Relaxed structures from a DFT study of one H2O molecule in amorphous TiO2

They can include metastable forms, forms that only their symmetry keeps from distorting, and reference structures, such as a clean host or a free molecule. Many lattices were held, and may come from another functional. Learned potentials proposed many of the starting structures, and made any amorphous part.

A cell of the film with one added H2O (2 H, 73 O and 36 Ti atoms), relaxed in r2SCAN+rVV10:
111
Lattice="10.5975 0.0879 -0.1229 0.0894 10.5452 -0.0913 -0.128 -0.0892 11.1248" pbc="T T T"
Ti 2.812 2.215 -0.028
Ti 6.546 4.909 0.033
O 5.211 6.197 -0.027
O 8.966 9.791 0.035
O 9.715 7.179 0.078
O 0.069 4.522 0.196
Ti 10.561 8.743 0.151
O 7.21 1.12 0.653
O 1.141 2.169 0.654
O 3.413 4.04 0.704
Ti 10.02 1.128 0.774
O 4.281 1.679 1.041
O 4.091 8.496 1.095
O 6.642 3.497 1.205
O 6.778 8.17 1.21
O 0.697 10.244 1.308
Ti 7.609 9.865 1.435
Ti 2.612 6.958 1.624
O 1.036 7.953 1.721
Ti 5.82 1.827 1.84
Ti 0.486 3.868 1.764
O 9.786 2.486 1.983
O 7.077 5.756 2.01
O 1.738 5.359 2.232
O 8.979 0.291 2.319
O 5.922 10.514 2.331
O 4.06 6.098 2.578
Ti 4.392 9.398 2.599
O 9.808 4.756 2.712
O 2.871 0.064 2.885
Ti 3.373 4.351 2.935
O 4.98 3.4 3.017
Ti 1.363 9.509 2.969
O 2.053 2.984 3.085
Ti 6.648 4.267 3.073
Ti 6.96 7.278 3.113
O 8.043 8.899 3.11
O 2.879 8.182 3.247
O 7.24 2.235 3.306
Ti 8.907 1.643 3.543
H 0.854 5.781 3.575
O 5.355 8.156 3.704
O 0.779 0.567 4.121
Ti 2.397 1.524 4.167
O 5.993 5.823 4.306
O 0.29 8.656 4.296
Ti 4.03 6.841 4.414
O 7.825 4.322 4.492
Ti 9.676 4.574 4.508
O 0.572 5.743 4.522
O 8.264 7.022 4.5
O 9.985 2.789 4.721
O 3.452 4.902 4.703
Ti 9.121 8.729 4.678
O 4.131 1.393 4.796
O 8.876 0.319 4.972
H 1.317 6.308 5.007
O 2.404 7.006 5.36
O 6.32 10.123 5.423
O 3.249 9.615 5.508
O 1.809 2.088 5.894
Ti 7.219 5.636 5.883
Ti 4.598 0.213 6.098
Ti 0.062 1.187 6.187
O 9.127 5.338 6.228
Ti 1.767 8.648 6.182
O 4.534 6.622 6.325
O 8.551 9.014 6.441
Ti 7.584 0.273 6.536
O 0.671 10.139 6.588
Ti 3.227 5.194 6.706
O 0.271 7.417 6.678
O 6.793 7.2 6.825
O 6.121 1.559 6.902
O 8.972 1.644 7.028
O 6.552 4.399 7.045
O 1.485 4.824 6.971
O 3.933 3.568 7.211
Ti 10.534 5.983 7.333
O 5.003 9.403 7.62
O 3.498 0.929 7.697
Ti 2.454 2.394 7.698
O 2.637 8.187 7.712
Ti 4.782 7.622 7.917
O 0.624 1.985 8.033
Ti 7.795 8.134 8.026
Ti 5.926 3.007 8.052
O 7.633 10.156 8.385
O 9.021 6.964 8.493
Ti 9.489 2.533 8.618
O 9.728 4.294 8.593
O 3.546 5.964 8.562
O 7.49 2.526 8.984
O 0.755 6.167 9.168
O 6.275 7.56 9.181
Ti 4.361 10.404 9.23
O 5.414 1.372 9.39
Ti 2.084 7.443 9.366
O 2.696 3.242 9.507
O 3.929 8.387 9.679
O 5.325 4.038 9.758
Ti 7.133 0.81 9.889
O 0.943 8.705 9.993
Ti 9.645 5.665 10.077
O 2.832 0.526 10.181
O 9.341 1.459 10.166
Ti 3.647 4.823 10.241
O 7.901 5.18 10.341
O 5.873 9.817 10.445
Ti 5.415 8.02 10.856
O 2.562 6.419 10.957

A cell of the film with one added H2O (2 H, 73 O and 36 Ti atoms), relaxed in r2SCAN+rVV10:
111
Lattice="10.5975 0.0879 -0.1229 0.0894 10.5452 -0.0913 -0.128 -0.0892 11.1248" pbc="T T T"
O 5.235 6.204 -0.022
Ti 10.523 8.79 0.013
O 8.749 9.57 0.016
O 9.799 7.17 0.109
Ti 6.637 4.98 0.188
O 10.422 4.65 0.465
O 3.489 4.021 0.555
O 7.13 1.059 0.671
O 3.984 8.532 0.91
O 4.318 1.707 0.966
Ti 10.338 1.406 1.07
O 1.372 2.235 1.116
O 6.605 8.246 1.234
O 0.663 10.212 1.162
O 6.787 3.498 1.298
Ti 2.657 6.961 1.498
O 1.113 7.976 1.53
Ti 7.721 9.886 1.497
Ti 5.809 1.849 1.88
O 1.899 5.373 2.118
O 7.198 5.777 2.074
Ti 0.531 4.078 2.23
O 9.017 0.443 2.313
O 9.813 2.76 2.344
O 5.936 10.556 2.386
O 4.159 6.147 2.491
Ti 4.448 9.404 2.45
O 2.941 0.05 2.763
Ti 1.411 9.513 2.795
Ti 3.484 4.42 2.928
O 5.042 3.404 3.014
O 8.21 8.809 3.041
Ti 6.966 7.315 3.147
O 2.929 8.204 3.101
Ti 6.777 4.257 3.18
O 2.088 3.163 3.312
O 7.237 2.229 3.438
O 10.405 5.083 3.502
Ti 8.91 1.669 3.678
O 5.36 8.207 3.673
O 0.774 0.633 3.762
Ti 2.38 1.508 4.081
O 0.392 8.739 4.157
O 6.015 5.757 4.311
Ti 3.947 6.934 4.297
O 8.027 4.375 4.548
O 3.526 5.002 4.637
O 8.1 7.105 4.64
O 4.104 1.188 4.735
Ti 9.172 8.638 4.819
O 2.182 6.836 4.989
O 8.925 0.275 5.066
O 9.953 2.665 5.052
Ti 9.927 4.485 5.115
O 3.165 9.307 5.464
O 6.304 10.127 5.487
O 1.813 1.797 5.823
Ti 1.522 8.461 5.816
Ti 7.146 5.576 5.906
Ti 4.574 10.504 5.909
O 10.344 7.59 5.962
O 4.316 6.79 6.215
Ti 0.053 1.076 6.347
O 0.853 4.933 6.396
O 8.992 5.431 6.497
Ti 2.793 5.567 6.454
O 8.414 8.986 6.502
Ti 7.596 0.278 6.596
O 0.718 9.972 6.578
O 3.284 3.837 6.829
O 6.419 1.684 6.942
O 6.668 7.109 6.953
O 6.468 4.376 7.081
Ti 10.462 6.328 7.304
O 9.125 1.374 7.361
O 1.8 7.283 7.393
O 3.66 0.883 7.531
Ti 2.57 2.367 7.543
O 4.906 9.254 7.542
O 0.752 2.023 7.937
Ti 4.894 7.46 7.885
Ti 7.739 8.161 8.086
Ti 6.26 2.937 8.259
O 3.625 5.927 8.473
O 9.125 7.136 8.541
O 7.554 10.078 8.458
O 9.504 4.148 8.796
Ti 9.724 2.422 8.886
O 0.698 5.869 9.147
Ti 4.24 10.377 9.1
O 7.661 2.338 9.241
O 5.39 1.383 9.294
O 3.164 3.176 9.287
Ti 2.085 7.291 9.315
O 6.285 7.611 9.258
O 3.746 8.32 9.41
H 1.149 3.862 9.477
O 5.566 4.049 9.833
O 0.893 8.569 9.819
Ti 6.935 0.656 9.971
O 2.775 0.603 10.058
O 0.925 3.14 10.099
Ti 3.853 4.776 10.098
Ti 9.646 5.639 10.172
O 7.849 5.412 10.365
O 5.604 9.845 10.368
O 9.643 1.454 10.518
O 2.575 6.306 10.841
H 0.432 3.635 10.862
Ti 5.357 8.015 10.898
Ti 2.708 2.224 11.043

A cell of the film with one added H2O (2 H, 73 O and 36 Ti atoms), relaxed in r2SCAN+rVV10:
111
Lattice="10.5975 0.0879 -0.1229 0.0894 10.5452 -0.0913 -0.128 -0.0892 11.1248" pbc="T T T"
O 5.24 6.223 -0.017
Ti 10.57 8.805 0.008
O 8.794 9.562 0.005
Ti 3.049 2.288 0.078
O 9.861 7.176 0.086
Ti 6.631 4.978 0.171
O 10.527 4.655 0.368
O 7.161 1.059 0.679
O 3.615 4.038 0.66
O 4.009 8.562 0.935
Ti 10.309 1.408 0.983
O 1.394 2.268 0.985
O 4.382 1.629 1.109
O 0.707 10.257 1.144
O 6.635 8.246 1.221
O 6.81 3.502 1.29
Ti 2.682 6.979 1.514
O 1.147 8.01 1.537
Ti 7.761 9.853 1.483
Ti 5.939 1.837 1.965
Ti 0.578 4.073 2.143
O 1.927 5.39 2.13
O 7.194 5.796 2.068
O 9.063 0.441 2.267
O 9.85 2.755 2.257
O 6.011 10.542 2.429
O 4.175 6.157 2.514
Ti 4.467 9.435 2.481
O 2.957 0.078 2.825
Ti 1.427 9.543 2.802
Ti 3.519 4.419 2.933
O 5.091 3.416 3.046
O 8.272 8.794 3.006
Ti 6.986 7.334 3.144
O 2.959 8.234 3.122
O 2.122 3.139 3.247
Ti 6.797 4.295 3.173
O 7.297 2.239 3.438
O 10.405 5.068 3.415
Ti 8.983 1.656 3.639
O 5.38 8.212 3.671
O 0.768 0.657 3.818
Ti 2.383 1.537 4.136
O 0.426 8.751 4.141
O 6.022 5.777 4.317
Ti 3.971 6.931 4.311
O 8.039 4.408 4.527
O 8.1 7.139 4.645
O 3.523 4.987 4.667
O 4.116 1.284 4.775
Ti 9.207 8.658 4.821
O 8.933 0.266 5.01
O 9.98 2.705 4.965
Ti 9.942 4.523 5.047
O 2.213 6.873 4.988
O 6.322 10.172 5.376
O 3.158 9.435 5.541
Ti 1.604 8.53 5.812
O 1.791 1.855 5.861
Ti 7.151 5.583 5.907
O 10.343 7.624 5.96
Ti 4.618 0.15 6.078
O 4.327 6.8 6.231
Ti 0.023 1.068 6.261
O 0.848 4.969 6.35
O 8.993 5.46 6.451
Ti 2.792 5.574 6.467
O 8.374 9.03 6.492
O 0.641 9.968 6.548
Ti 7.572 0.293 6.592
O 6.119 1.518 6.975
O 3.197 3.843 6.955
O 6.463 4.297 7.018
O 6.674 7.093 6.97
O 8.961 1.523 7.172
Ti 10.455 6.351 7.27
O 1.835 7.307 7.379
O 4.943 9.316 7.538
O 3.544 0.927 7.634
Ti 2.437 2.378 7.663
O 0.613 1.865 7.901
Ti 4.891 7.521 7.882
Ti 7.736 8.187 8.087
Ti 6.138 2.932 8.231
O 3.633 5.954 8.504
O 9.114 7.168 8.525
O 7.566 10.122 8.462
O 9.389 4.237 8.704
Ti 9.574 2.514 8.769
O 0.683 5.929 9.115
Ti 4.19 10.392 9.14
O 7.573 2.354 9.158
Ti 2.082 7.284 9.301
O 6.284 7.639 9.257
O 5.322 1.41 9.389
O 3.163 3.162 9.435
O 3.751 8.355 9.407
O 0.733 3.043 9.839
O 5.56 4.095 9.771
O 0.928 8.6 9.811
Ti 6.893 0.665 9.977
Ti 3.821 4.788 10.113
Ti 9.679 5.656 10.141
O 2.763 0.606 10.154
H 0.869 2.15 10.198
O 9.568 1.47 10.442
O 7.876 5.43 10.426
O 5.615 9.855 10.377
H 0.468 3.608 10.642
O 2.57 6.31 10.853
Ti 5.364 8.018 10.903
